Relaxed structures from a DFT study of an O vacancy near the interface of amorphous HfO2 on amorphous In3GaZn2O8

They can include metastable forms and reference structures, such as a clean host or a free molecule. Learned potentials proposed many of the starting structures, and made any amorphous part.

A reaction's end (Ga10HHf40In30O159Zn20, charge +1), relaxed in HSE06:
260
Lattice="11 0 0 0 11 0 0 0 26.6804" pbc="T T T"
O 4.335 5.8 0.322
In 1.721 9.256 0.267
O 5.056 0.038 0.527
O 3.484 8.304 0.713
Ga 0.83 4.088 0.755
O 10.504 5.402 0.902
In 9.644 1.832 0.958
Zn 5.073 1.895 1.114
O 0.418 7.789 1.108
O 7.039 5.321 1.42
Zn 6.905 7.406 1.42
O 8.86 7.371 1.55
O 7.429 9.69 1.469
In 9.611 9.41 1.791
In 1.906 0.953 1.93
O 0.605 2.596 1.907
O 0.696 10.224 1.892
O 1.942 5.081 1.96
In 4.853 9.536 1.963
In 3.664 6.543 2.108
Zn 7.216 0.419 2.329
In 8.905 5.285 2.347
O 3.565 2.161 2.44
Zn 5.947 4.145 2.44
Ga 0.74 6.475 2.403
O 9.236 0.422 2.48
O 6.458 2.298 2.505
O 9.184 3.224 2.765
O 5.384 7.642 2.754
O 3.108 10.42 2.917
Zn 3.029 3.835 3.263
O 2.121 7.381 3.263
O 4.612 5.052 3.434
O 10.494 5.995 3.648
O 5.757 10.718 3.559
In 1.521 9.27 3.693
Zn 4.194 0.853 3.858
O 10.249 9.109 3.881
Zn 7.778 2.46 3.961
In 0.009 3.347 4.004
O 7.903 5.64 4.237
O 0.653 1.278 4.314
In 9.928 0.124 4.523
O 1.849 4.007 4.743
In 5.76 6.593 4.658
In 9.225 7.402 4.668
O 7.995 0.689 4.93
O 7.269 8.112 4.871
In 6.616 9.948 5.328
O 3.443 1.292 5.525
O 9.805 3.671 5.639
O 7.067 3.11 5.669
O 3.812 6.908 5.664
O 1.833 9.327 5.744
Ga 8.1 4.662 5.847
In 2.586 5.262 6.214
In 1.509 1.062 6.261
O 6.324 5.524 6.339
O 4.732 9.696 6.34
O 10.62 0.002 6.533
Ga 3.33 8.466 6.507
O 9.911 7.885 6.553
Ga 4.244 0.389 6.928
In 7.624 1.446 6.931
Zn 5.509 3.604 6.854
Zn 0.304 9.151 6.983
O 7.441 10.38 7.202
O 5.562 1.571 7.371
O 3.835 4.261 7.473
O 8.815 5.272 7.467
O 1.023 5.463 7.511
In 10.569 3.932 7.674
O 2.73 0.254 7.946
O 0.833 2.2 7.927
Ga 9.175 6.998 7.941
O 9.068 2.299 8.075
Zn 6.366 6.046 8.155
O 2.78 8.086 8.228
In 10.275 0.572 8.569
O 7.559 7.531 8.724
O 6.33 4.08 8.801
O 0.452 9.761 8.877
Zn 1.488 6.673 9
In 7.044 9.616 9.057
Zn 2.129 1.889 9.343
O 10.423 6.988 9.301
Zn 5.437 1.335 9.367
In 4.306 4.462 9.51
In 2.589 9.73 9.54
O 5.056 10.399 9.55
O 9.018 10.049 9.746
O 7.279 1.34 9.769
O 3.973 2.442 9.846
In 8.018 3.384 9.787
O 10.042 4.196 9.817
O 5.262 6.421 9.801
Ga 10.484 8.773 10.247
O 2.677 5.617 10.293
O 10.393 1.221 10.53
O 1.341 8.04 10.701
O 2.323 0.404 10.777
Ga 9.806 5.861 10.794
In 7.009 7.015 10.946
O 6.663 9.036 11.134
In 8.495 0.601 11.243
O 1.661 2.925 11.233
O 8.01 5.232 11.159
In 3.808 7.127 11.186
O 9.162 7.624 11.317
O 3.614 9.115 11.529
Ga 5.189 10.1 11.471
In 10.604 3.031 11.646
Zn 0.7 0.345 11.768
In 3.576 1.889 11.856
O 8.506 2.706 11.889
O 10.779 9.652 12.076
O 5.452 0.827 12.234
O 4.143 4 12.154
In 2.128 4.72 12.171
O 10.911 5.208 12.176
O 5.447 6.682 12.526
In 1.299 8.284 12.771
Zn 7.762 4.157 12.997
O 8.045 10.65 12.989
In 9.114 8.751 13.064
O 10.923 1.449 13.176
Ga 5.386 4.894 13.186
O 2.595 6.58 13.166
O 2.895 1.153 13.714
O 5.261 9.795 13.715
O 10.69 7.451 13.857
O 1.235 3.899 13.972
Zn 5.868 7.947 13.97
Hf 6.439 0.314 14.136
O 7.738 7.769 14.147
Hf 10.934 5.527 14.339
Zn 3.414 10.318 14.331
H 4.224 1.884 14.447
O 9.128 4.548 14.39
O 2.265 8.75 14.604
Zn 9.854 0.693 14.733
Hf 1.231 2.004 14.704
O 4.424 5.234 14.887
O 5.078 1.957 14.963
Hf 3.139 6.941 15.255
O 8.132 0.361 15.367
O 0.574 10.949 15.39
Zn 8.315 6.732 15.591
O 10.473 2.431 15.662
O 4.879 7.939 15.669
Hf 5.762 3.971 15.84
O 1.491 5.882 15.776
O 7.421 2.763 16.231
O 9.998 5.913 16.224
O 5.898 10.873 16.193
O 2.513 2.357 16.27
O 3.161 10.674 16.292
Hf 9.227 3.821 16.407
O 6.901 5.476 16.376
Hf 1.394 9.702 16.703
Hf 4.315 1.143 16.971
O 7.625 7.939 17.07
O 2.442 7.818 17.2
Hf 5.796 8.95 17.173
Hf 7.77 0.888 17.28
O 4.725 3.373 17.348
O 10.779 8.287 17.361
O 0.117 4.113 17.585
Hf 0.649 6.416 17.6
O 9.471 10.7 17.662
Hf 1.97 3.32 17.921
O 9.21 2.11 18.186
O 8.594 4.662 18.165
Hf 9.04 8.824 18.34
O 5.964 1.294 18.366
Hf 7.082 6.056 18.361
O 5.311 7.459 18.434
O 4.492 9.977 18.488
O 7.214 10.039 18.493
O 1.295 10.681 18.471
O 3.368 1.913 18.703
O 2.177 5.184 18.688
O 0.887 2.139 19.122
Hf 10.477 0.584 19.224
O 5.942 4.859 19.309
Hf 10.015 3.705 19.416
Hf 3.637 8.193 19.438
Hf 5.262 3.029 19.496
O 10.686 5.909 19.471
O 8.345 7.214 19.5
O 1.533 7.76 19.752
O 10.022 9.513 19.983
Hf 5.904 10.729 20.032
Hf 2.49 0.711 20.126
O 6.838 2.505 20.541
Hf 1.529 5.81 20.617
O 3.637 6.578 20.64
O 4.522 1.061 20.741
O 9.816 1.972 20.669
O 8.68 4.545 20.686
O 2.716 9.758 20.757
O 5.052 9.058 20.887
O 0.622 0.218 20.999
O 0.457 4.026 21.011
Hf 9.311 6.363 21.136
O 4.29 3.716 21.162
Hf 0.706 9.101 21.195
O 7.332 10.646 21.368
O 2.288 1.96 21.731
O 0.116 7.009 21.859
Hf 7.512 3.543 22.037
Hf 0.291 2.181 22.082
O 8.064 7.623 22.102
Hf 4.386 5.524 22.243
O 6.404 5.242 22.395
O 2.253 5.66 22.515
Hf 3.901 9.172 22.62
Hf 4.159 2.18 22.672
Hf 8.221 9.54 22.666
O 1.968 8.589 22.821
O 10.235 9.417 22.79
O 8.852 5.346 23.049
O 4.209 0.068 23.127
O 6.206 2.391 23.259
O 8.931 2.626 23.269
O 4.793 7.402 23.259
O 4.04 4.077 23.643
O 0.592 0.709 23.711
O 0.438 3.282 23.811
Hf 7.274 6.605 23.806
Hf 1.359 6.888 23.821
O 8.63 10.926 24.235
O 7.287 8.663 24.258
O 3.219 1.854 24.57
Hf 9.729 4.24 24.561
Hf 7.554 1.711 24.667
Hf 10.524 10.269 24.689
O 3.76 9.23 24.844
O 6.148 0.215 24.936
O 10.944 5.935 24.895
O 5.768 5.837 25.003
O 2.822 6.33 25.028
O 0.601 8.528 25.236
Hf 4.138 0.145 25.276
Hf 1.173 1.925 25.254
O 8.028 3.532 25.451
O 8.443 6.252 25.457
Hf 3.846 4.359 25.613
Hf 4.5 7.418 25.599
Hf 7.305 9.917 26.08
O 10.861 0.587 26.187
O 10.59 3.134 26.201
O 9.306 9.171 26.209
O 2.156 3.536 26.275
Zn 6.757 4.695 26.303
O 5.261 3.214 26.417
Hf 10.039 7.132 26.361
O 2.387 0.311 26.504
O 7.972 0.984 26.611
O 6.059 8.322 26.551
